Relaxed structures from a DFT study of a Ga vacancy near the interface of Al2O3 on GaN(0001)

They can include metastable forms and reference structures, such as a clean host or a free molecule. Learned potentials proposed many of the starting structures, and made any amorphous part.

A periodic cell (Al104Ga149H8N150O158, charge -2, net moment 1 μB), relaxed in HSE06:
569
Lattice="11.037 11.47 0 -11.92 11.47 0 -0.3313 -0.3754 23.6772" pbc="T T T"
N -3.617 5.503 0.047
N 0.791 10.1 0.044
N 0.355 21.566 0.045
N 2.5 3.981 0.086
N -0.523 4.789 0.138
N 4.59 6.223 0.144
N 6.997 8.673 0.12
N -3.175 13.922 0.119
N 8.301 13.934 0.123
N 2.089 15.479 0.083
N -0.949 16.257 0.132
N 0.334 1.69 0.208
N -4.521 8.561 0.157
N -7.576 9.371 0.19
N 3.9 9.371 0.203
N -5.383 11.648 0.244
N -0.106 13.166 0.205
N 4.306 17.745 0.176
N 1.65 7.083 0.285
N -1.444 7.84 0.295
N -2.322 10.891 0.288
N 9.175 10.911 0.293
N 6.086 11.669 0.258
N 1.244 18.54 0.264
N -1.867 19.314 0.295
Ga -8.937 10.636 0.748
Ga -6.767 12.968 0.681
Ga 4.72 12.957 0.679
Ga -9.769 13.67 0.71
Ga 1.718 13.666 0.709
Ga -4.597 15.199 0.69
Ga 6.916 15.209 0.676
Ga -1.001 3.011 0.781
Ga 4.309 4.517 0.76
Ga 1.241 5.256 0.806
Ga -1.897 6.008 0.807
Ga -4.921 6.755 0.775
Ga 3.52 7.551 0.826
Ga 0.338 8.366 0.843
Ga -5.814 9.837 0.831
Ga 5.7 9.782 0.83
Ga 2.558 10.621 0.751
Ga -0.509 11.343 0.805
Ga -1.448 14.488 0.78
Ga 3.872 15.946 0.757
Ga 0.791 16.718 0.809
Ga -2.322 17.512 0.82
Ga 3.037 19.052 0.825
Ga -0.107 19.839 0.842
Ga -0.96 22.814 0.808
Ga -2.797 9.088 0.888
Ga 8.628 9.069 0.886
Ga -3.619 12.203 0.857
Ga 7.854 12.191 0.854
N 2.109 2.205 2.685
N -0.978 2.98 2.733
N 4.298 4.486 2.732
N -4.949 6.794 2.736
N -8.937 10.629 2.714
N 2.536 10.633 2.719
N -0.527 11.382 2.748
N -6.735 12.919 2.672
N 4.739 12.929 2.674
N 1.67 13.681 2.681
N -1.418 14.45 2.731
N -4.524 15.205 2.671
N 6.953 15.208 2.68
N 3.865 15.97 2.72
N 1.225 5.269 2.755
N -1.868 6.023 2.759
N 3.425 7.576 2.776
N 0.343 8.342 2.781
N -2.76 9.098 2.812
N 8.731 9.106 2.819
N -5.832 9.861 2.768
N 5.643 9.871 2.781
N 10.958 11.383 2.753
N -3.631 12.168 2.784
N 7.847 12.172 2.788
N 0.79 16.739 2.751
N -2.302 17.491 2.755
N 2.996 19.041 2.763
N -0.086 19.808 2.778
N 6.533 6.8 2.942
Ga 4.796 6.293 3.324
Ga -8.489 12.417 3.345
Ga 2.992 12.41 3.346
Ga -6.285 14.708 3.334
Ga 5.198 14.691 3.336
Ga -4.11 17.009 3.347
Ga 0.354 1.703 3.365
Ga 2.553 3.986 3.364
Ga -0.532 4.757 3.389
Ga -3.637 5.504 3.362
Ga 1.681 7.054 3.393
Ga -1.421 7.81 3.394
Ga 6.948 8.548 3.388
Ga -4.524 8.576 3.407
Ga -7.612 9.366 3.375
Ga 3.879 9.355 3.371
Ga 0.799 10.118 3.406
Ga -2.3 10.891 3.401
Ga 9.176 10.884 3.397
Ga -5.414 11.667 3.369
Ga 6.064 11.653 3.364
Ga -0.089 13.175 3.362
Ga -3.2 13.97 3.37
Ga 8.284 13.957 3.372
Ga 2.107 15.452 3.365
Ga -0.984 16.231 3.389
Ga 4.321 17.751 3.361
Ga 1.228 18.522 3.397
Ga -1.877 19.286 3.391
Ga 0.351 21.59 3.406
N 0.347 1.697 5.327
N 2.533 3.982 5.331
N -0.539 4.753 5.348
N -3.631 5.522 5.317
N 4.729 6.286 5.338
N -1.421 7.811 5.347
N -7.612 9.36 5.328
N 3.863 9.364 5.336
N -5.402 11.654 5.321
N 6.074 11.667 5.324
N -8.496 12.409 5.309
N 2.981 12.413 5.311
N -0.093 13.167 5.323
N -3.178 13.938 5.329
N 8.298 13.947 5.333
N -6.275 14.696 5.302
N 5.201 14.703 5.301
N 2.101 15.457 5.326
N -0.969 16.221 5.346
N -4.046 16.967 5.34
N 4.318 17.765 5.317
N 1.225 18.516 5.348
N -1.854 19.28 5.348
N 1.653 7.047 5.351
N -4.514 8.591 5.352
N 6.975 8.623 5.379
N 0.782 10.111 5.354
N -2.294 10.882 5.351
N 9.19 10.892 5.354
N 0.345 21.58 5.353
Ga 4.312 4.509 5.924
Ga 6.528 6.8 5.878
Ga 3.432 7.567 5.949
Ga -6.733 12.926 5.947
Ga 4.745 12.922 5.949
Ga 3.874 15.974 5.928
Ga -0.089 -0.08 5.992
Ga 2.103 2.206 5.975
Ga -0.97 2.966 5.979
Ga 1.226 5.265 5.986
Ga -1.868 6.027 5.966
Ga -4.948 6.799 5.952
Ga -8.047 7.571 5.953
Ga 0.344 8.324 5.987
Ga -2.734 9.095 5.975
Ga 8.742 9.099 5.974
Ga -5.845 9.874 5.958
Ga 5.637 9.876 5.957
Ga -8.934 10.634 5.975
Ga 2.548 10.63 5.974
Ga -0.528 11.39 5.993
Ga -3.631 12.155 5.959
Ga 7.845 12.153 5.959
Ga 1.663 13.674 5.976
Ga -1.413 14.438 5.976
Ga -4.511 15.213 5.955
Ga 6.965 15.211 5.952
Ga 0.784 16.733 5.988
Ga -2.31 17.495 5.969
Ga -0.101 19.794 5.986
N 2.095 2.201 7.941
N -0.96 2.955 7.944
N -4.066 3.745 7.905
N 4.31 4.506 7.879
N -1.873 6.024 7.92
N -4.938 6.817 7.899
N 6.541 6.815 7.873
N -8.051 7.576 7.905
N 3.42 7.58 7.911
N 0.344 8.316 7.946
N -2.715 9.093 7.928
N -5.846 9.882 7.907
N 5.627 9.891 7.916
N -8.945 10.631 7.926
N 2.53 10.635 7.929
N -3.626 12.141 7.916
N 7.85 12.144 7.919
N -6.746 12.92 7.898
N 4.732 12.927 7.901
N 1.655 13.674 7.94
N -1.4 14.424 7.942
N -4.507 15.205 7.911
N 3.872 15.986 7.875
N -2.305 17.494 7.925
N -0.091 19.785 7.944
N -3.148 20.565 7.933
N 1.214 5.262 7.965
N -11.993 11.378 7.953
N -0.516 11.378 7.952
N 0.778 16.732 7.964
Ga -2.742 2.455 8.537
Ga 2.571 3.981 8.541
Ga -6.71 6.303 8.49
Ga 4.775 6.303 8.467
Ga -4.501 8.619 8.515
Ga 6.975 8.612 8.492
Ga -7.615 9.367 8.537
Ga 3.863 9.367 8.536
Ga -5.407 11.675 8.549
Ga -3.183 13.926 8.537
Ga -6.287 14.706 8.501
Ga 5.192 14.708 8.504
Ga 2.13 15.452 8.543
Ga -4.082 17.006 8.536
Ga 0.349 1.671 8.628
Ga -0.573 4.751 8.577
Ga -3.636 5.531 8.557
Ga 1.677 7.058 8.573
Ga -1.413 7.79 8.584
Ga -10.688 10.086 8.609
Ga 0.791 10.086 8.611
Ga -2.284 10.882 8.575
Ga 9.193 10.881 8.575
Ga 6.068 11.675 8.554
Ga -8.498 12.405 8.58
Ga 2.981 12.404 8.583
Ga -0.093 13.143 8.627
Ga -1.015 16.221 8.578
Ga 1.235 18.528 8.573
Ga -1.853 19.261 8.582
N -6.695 6.323 10.415
N 4.784 6.319 10.403
N -4.489 8.671 10.448
N 6.99 8.67 10.436
N -6.29 14.725 10.43
N 5.189 14.731 10.431
N -2.739 2.462 10.475
N 2.598 3.978 10.506
N -3.665 5.537 10.522
N -1.408 7.755 10.54
N -7.624 9.379 10.479
N 3.852 9.379 10.482
N -2.258 10.887 10.524
N 9.218 10.889 10.525
N -5.429 11.719 10.497
N 6.044 11.724 10.507
N -8.521 12.399 10.538
N 2.957 12.399 10.541
N -3.177 13.928 10.475
N 2.16 15.45 10.506
N -4.104 17.005 10.51
N -1.846 19.225 10.539
N 0.345 1.638 10.629
N -0.605 4.747 10.554
N 1.697 7.03 10.562
N -10.674 10.02 10.576
N 0.805 10.02 10.58
N -0.095 13.108 10.626
N -1.041 16.215 10.555
N 1.259 18.501 10.561
Ga -4.088 3.722 11.048
Ga 1.222 5.218 11.002
Ga -4.529 15.194 11.041
Ga 0.783 16.689 11.003
Ga -1.005 2.932 11.14
Ga 4.377 4.56 11.062
Ga -4.965 6.876 11.071
Ga 6.515 6.874 11.052
Ga -7.987 7.592 11.081
Ga 3.495 7.586 11.074
Ga -2.703 9.112 11.089
Ga 8.772 9.109 11.081
Ga -5.847 9.928 11.06
Ga 5.633 9.922 11.053
Ga -1.445 14.401 11.141
Ga 3.936 16.03 11.074
Ga 2.123 2.217 11.202
Ga -8.94 10.617 11.204
Ga 2.542 10.615 11.208
Ga -3.637 12.147 11.163
Ga 7.84 12.146 11.164
Ga -6.768 12.99 11.157
Ga 4.704 12.997 11.167
Ga 1.682 13.687 11.201
Ga -1.944 6.023 11.272
Ga 0.341 8.237 11.252
Ga -11.989 11.269 11.291
Ga -0.507 11.272 11.292
Ga -2.387 17.493 11.264
Ga -0.102 19.708 11.25
H -3.597 12.105 12.703
H 7.882 12.117 12.704
O 1.087 5.03 12.834
O -4.888 7.401 12.833
O 6.592 7.385 12.82
O 0.659 16.501 12.835
O -7.588 7.52 12.882
O 3.891 7.506 12.877
O -2.397 8.966 12.919
O -6.149 10.01 12.876
O 5.336 9.989 12.873
O -7.1 13.373 12.937
O 4.344 13.428 12.936
O -4.608 14.841 12.864
O 6.869 14.847 12.873
O -7.171 16.228 12.92
O 4.321 16.256 12.924
O -2.842 20.429 12.913
O 1.842 2.462 13.044
O 1.397 13.932 13.04
O -1.089 3.006 13.078
O -2.445 6.14 13.135
O -0.239 10.707 13.09
O -8.925 10.839 13.09
O 2.564 10.836 13.099
O -1.527 14.474 13.078
O -2.881 17.605 13.131
O -0.686 22.168 13.086
O 0.227 7.852 13.165
O -0.209 19.321 13.161
Al -3.329 7.68 13.664
Al -6.322 14.758 13.739
Al 5.157 14.783 13.748
Al -3.774 19.141 13.653
Al 0.504 3.59 13.787
Al -6.179 8.399 13.805
Al 5.306 8.374 13.8
Al 0.067 15.061 13.787
Al -2.761 2.904 13.881
Al 4.033 6.072 13.905
Al 0.834 6.375 13.941
Al -7.318 10.913 13.939
Al 4.173 10.873 13.942
Al -3.205 14.373 13.88
Al 3.593 17.558 13.913
Al 0.397 17.846 13.939
Al -0.901 9.207 14.066
Al -1.351 20.667 14.063
Al -10.354 11.133 14.301
Al 1.134 11.14 14.308
Al -9.096 13.863 14.54
Al 2.403 13.87 14.521
O 2.432 6.197 14.746
O -3.266 12.799 14.744
O 8.205 12.802 14.74
O -0.294 5.229 14.825
O 6.974 8.616 14.841
O -0.726 16.699 14.822
O 1.993 17.676 14.753
Al -2.144 5.741 14.918
O -4.507 8.63 14.851
Al -2.58 17.21 14.915
O 5.094 6.857 15.043
O -7.225 9.432 14.971
O 4.265 9.411 14.977
O -6.388 11.94 15.024
O 5.081 11.944 15.002
O -7.795 15.024 15.004
O 3.68 15.057 15.006
O -6.392 6.878 15.056
O -1.841 7.629 15.102
O -2.266 19.098 15.096
O 0.408 0.785 15.154
O -2.515 4.024 15.174
O 0.706 9.629 15.234
O -2.031 10.25 15.209
O 9.444 10.246 15.202
O -8.878 12.209 15.218
O 2.592 12.224 15.226
O -0.027 12.257 15.161
O -5.256 14.439 15.212
O 6.209 14.447 15.225
O -2.949 15.493 15.168
O 0.269 21.097 15.233
O 1.344 3.14 15.356
Al -1.774 11.975 15.359
Al 9.695 11.972 15.355
O 0.916 14.614 15.351
Al -4.895 12.642 15.59
Al 6.576 12.638 15.584
O -3.958 5.945 15.662
O -4.392 17.411 15.657
Al -3.506 9.64 15.938
Al 7.969 9.634 15.929
Al -4.975 7.331 16.122
Al 6.503 7.322 16.121
Al -4.017 4.221 16.291
Al -4.458 15.688 16.283
Al 2.423 6.487 16.498
O 7.26 11.09 16.534
Al -7.42 12.312 16.51
Al 4.056 12.307 16.502
Al 1.985 17.963 16.504
Al 0.613 1.962 16.629
Al -0.162 5.063 16.631
O -4.213 11.093 16.553
Al 0.19 13.437 16.628
Al -0.594 16.53 16.626
Al -7.407 9.162 16.659
Al 4.072 9.153 16.671
Al -7.578 15.416 16.731
Al 3.907 15.424 16.734
O -1.163 1.441 16.822
O -8.892 8.22 16.835
O 2.582 8.215 16.824
O -1.589 12.911 16.829
O -1.752 5.825 16.946
O 0.744 6.501 16.871
Al 0.973 9.088 16.888
O -2.184 17.294 16.934
O 0.312 17.962 16.886
Al 0.535 20.572 16.889
Al -1.862 7.607 17.029
Al -2.296 19.079 17.021
O -3.511 8.275 17.077
O 7.974 8.27 17.064
O -5.761 12.904 17.204
O 5.713 12.891 17.198
O -6.152 8.058 17.35
O 5.329 8.05 17.34
O -8.101 13.825 17.306
O 3.384 13.834 17.3
O 3.222 5.2 17.383
O -0.717 8.902 17.434
O -5.994 15.968 17.361
O 5.483 15.984 17.377
O 2.796 16.687 17.407
O -1.15 20.374 17.432
O -0.026 3.546 17.497
O -7.497 10.751 17.462
O 3.971 10.753 17.453
O -0.443 15.018 17.497
O -2.968 3.822 17.768
O -3.395 15.284 17.753
Al -1.904 2.463 18.02
Al -2.344 13.926 18.021
Al -4.763 11.833 18.075
Al 6.72 11.819 18.067
O -10.445 12.826 18.083
O 1.06 12.849 18.104
O 1.542 9.847 18.469
O -9.928 9.852 18.474
Al -2.412 5.355 18.696
O 8.058 12.661 18.743
Al -2.843 16.826 18.673
O -3.413 12.653 18.751
O -1.784 7.213 18.988
Al -8.567 13.811 19.017
Al 2.885 13.796 18.996
O -2.221 18.676 18.974
Al -6.413 7.687 19.068
Al 5.075 7.679 19.073
Al -1.199 9.311 19.12
Al -1.647 20.787 19.114
O 5.912 10.78 19.232
Al 1.096 11.447 19.202
Al -10.391 11.453 19.201
Al -6.031 16.123 19.197
Al 5.456 16.115 19.208
O 2.139 3.667 19.316
O 8.678 10.124 19.302
O -5.57 10.798 19.25
O -0.63 11.023 19.315
O 1.702 15.147 19.342
O -1.074 22.492 19.335
Al 0.318 3.471 19.384
O -0.759 4.966 19.42
Al 2.936 5.318 19.385
O -6.828 6.018 19.413
O 4.649 6.007 19.353
O 1.671 6.644 19.449
O -7.74 8.818 19.424
O 3.738 8.815 19.389
O -2.795 10.117 19.36
Al 4.098 10.645 19.364
Al -7.392 10.656 19.363
Al -0.123 14.943 19.38
O -1.192 16.436 19.413
Al 2.491 16.793 19.377
O -0.911 2.2 19.499
O -1.343 13.665 19.493
O 1.237 18.115 19.458
O -8.532 12.076 19.589
O 2.954 12.071 19.592
O -3.936 5.205 19.707
Al 1.945 8.446 19.655
Al -2.053 11.977 19.686
Al 9.411 11.972 19.682
O -7.085 14.74 19.674
O 4.374 14.754 19.683
O -4.369 16.668 19.67
Al 1.49 19.92 19.656
Al -0.196 6.664 19.814
Al -0.645 18.137 19.812
O -4.992 8.108 19.945
O 6.51 8.078 19.916
Al -4.364 9.695 19.877
Al 7.124 9.66 19.85
O 0.108 8.495 20.079
O -0.336 19.964 20.069
O -10.334 11.191 21.139
O 1.138 11.194 21.135
O 0.55 3.654 21.3
O 3.087 5.114 21.254
O -7.509 10.626 21.321
O 3.966 10.614 21.317
O 0.105 15.11 21.304
O 2.614 16.604 21.302
O -2.598 12.099 21.413
O 8.875 12.104 21.411
O -5.182 13.572 21.358
O 6.302 13.599 21.352
O -0.716 6.313 21.547
O -9.451 8.656 21.472
O 2.041 8.664 21.466
O -8.514 13.76 21.532
O 2.963 13.755 21.541
O -2.918 15.301 21.527
O -6.098 16.262 21.511
O 5.367 16.262 21.534
O -1.155 17.784 21.546
O -2.505 3.864 21.591
O -4.233 9.76 21.642
O 7.262 9.773 21.589
Al -6.665 14.443 21.582
Al 4.803 14.426 21.578
Al -4.298 16.605 21.576
Al -3.869 5.131 21.661
O -3.464 6.926 21.729
O -6.657 7.65 21.747
O 4.824 7.647 21.713
O -1.449 9.263 21.744
Al -8.76 11.936 21.687
Al 2.724 11.918 21.686
O -3.901 18.386 21.716
O -1.889 20.737 21.738
Al 0.486 9.598 21.778
Al 0.023 21.074 21.776
Al 2.252 3.666 21.887
Al -0.861 4.52 21.939
Al -4.852 8.073 21.898
Al -3.569 13.612 21.91
Al 7.912 13.607 21.915
Al 1.799 15.115 21.872
Al -1.307 15.99 21.931
Al 6.628 8.077 21.981
Al -7.826 9.011 22.013
Al 3.673 8.992 22.036
Al 4.037 17.373 21.994
Al 4.488 5.904 22.066
Al -1.852 7.527 22.148
Al -2.708 10.478 22.147
Al 8.753 10.476 22.159
Al -2.31 18.998 22.151
H -0.021 1.293 22.867
H 1.356 6.732 22.945
H -5.678 11.248 22.903
H 5.8 11.229 22.919
H -0.459 12.768 22.864
H 0.904 18.193 22.924
N -4.162 16.39 23.555
N -8.828 11.986 23.657
N 2.647 11.99 23.657
N -6.671 14.34 23.656
N 4.814 14.35 23.655
